Relaxed crystal structures

CrTeBr (Pmmn), relaxed in r2SCAN+rVV10:
{"group": "Pmmn", "origin": 2, "cell": {"a": 3.744, "b": 5.474, "c": 7.726}, "sites": [["Cr", "2a", 0.25, 0.25, 0.1534], ["Te", "2b", 0.25, 0.75, 0.1003], ["Br", "2b", 0.25, 0.75, 0.6256]]}

CrOBr (Pmmn), relaxed in r2SCAN:
{"group": "Pmmn", "origin": 2, "cell": {"a": 3.294, "b": 3.862, "c": 8.517}, "sites": [["Cr", "2a", 0.25, 0.25, 0.0969], ["O", "2b", 0.25, 0.75, 0.0466], ["Br", "2b", 0.25, 0.75, 0.6866]]}

YOBr (P4/nmm), relaxed in r2SCAN+rVV10:
{"group": "P4/nmm", "origin": 2, "cell": {"a": 3.832, "c": 8.22}, "sites": [["Y", "2c", 0.25, 0.25, 0.137], ["O", "2a", 0.75, 0.25, 0], ["Br", "2c", 0.25, 0.25, 0.665]]}

GaOBr (Pca21), relaxed in r2SCAN+rVV10:
{"group": "Pca2_1", "cell": {"a": 5.708, "b": 8.718, "c": 5.087}, "sites": [["Ga", "4a", 0.0851, 0.0992, 0.2815], ["O", "4a", 0.1278, 0.0396, 0.629], ["Br", "4a", -0.0071, 0.3415, 0.1702]]}

FeOBr (Pmmn), relaxed in r2SCAN+rVV10:
{"group": "Pmmn", "origin": 2, "cell": {"a": 3.428, "b": 3.731, "c": 8.337}, "sites": [["Fe", "2a", 0.25, 0.25, 0.1058], ["O", "2b", 0.25, 0.75, 0.0411], ["Br", "2b", 0.25, 0.75, 0.6728]]}

NiOBr (Pmmn), relaxed in r2SCAN+rVV10:
{"group": "Pmmn", "origin": 2, "cell": {"a": 3.188, "b": 3.73, "c": 8.053}, "sites": [["Ni", "2a", 0.25, 0.25, 0.1009], ["O", "2b", 0.25, 0.75, 0.0516], ["Br", "2b", 0.25, 0.75, 0.6766]]}

BiOBr (P4/nmm), relaxed in r2SCAN+rVV10:
{"group": "P4/nmm", "origin": 2, "cell": {"a": 3.919, "c": 8.162}, "sites": [["Bi", "2c", 0.25, 0.25, 0.1525], ["O", "2a", 0.75, 0.25, 0], ["Br", "2c", 0.25, 0.25, 0.6576]]}

OsOBr (P2/c), relaxed in r2SCAN+rVV10:
{"group": "P2/c", "cell": {"a": 3.526, "b": 7.809, "c": 4.615, "beta": 122.49}, "sites": [["Os", "2e", 0, 0.0981, 0.25], ["O", "2f", 0.5, 0.9328, 0.25], ["Br", "2f", 0.5, 0.3165, 0.25]]}

OsOBr (P2/c), no spin, relaxed in r2SCAN+rVV10:
{"group": "P2/c", "cell": {"a": 3.537, "b": 7.782, "c": 4.599, "beta": 122.57}, "sites": [["Os", "2e", 0, 0.0973, 0.25], ["O", "2f", 0.5, 0.932, 0.25], ["Br", "2f", 0.5, 0.3162, 0.25]]}

FeOBr (Pca21), relaxed in r2SCAN+rVV10:
{"group": "Pca2_1", "cell": {"a": 5.793, "b": 8.568, "c": 5.201}, "sites": [["Fe", "4a", 0.0935, 0.0966, 0.2815], ["O", "4a", 0.1171, 0.0414, 0.6345], ["Br", "4a", -0.0067, 0.3434, 0.1641]]}
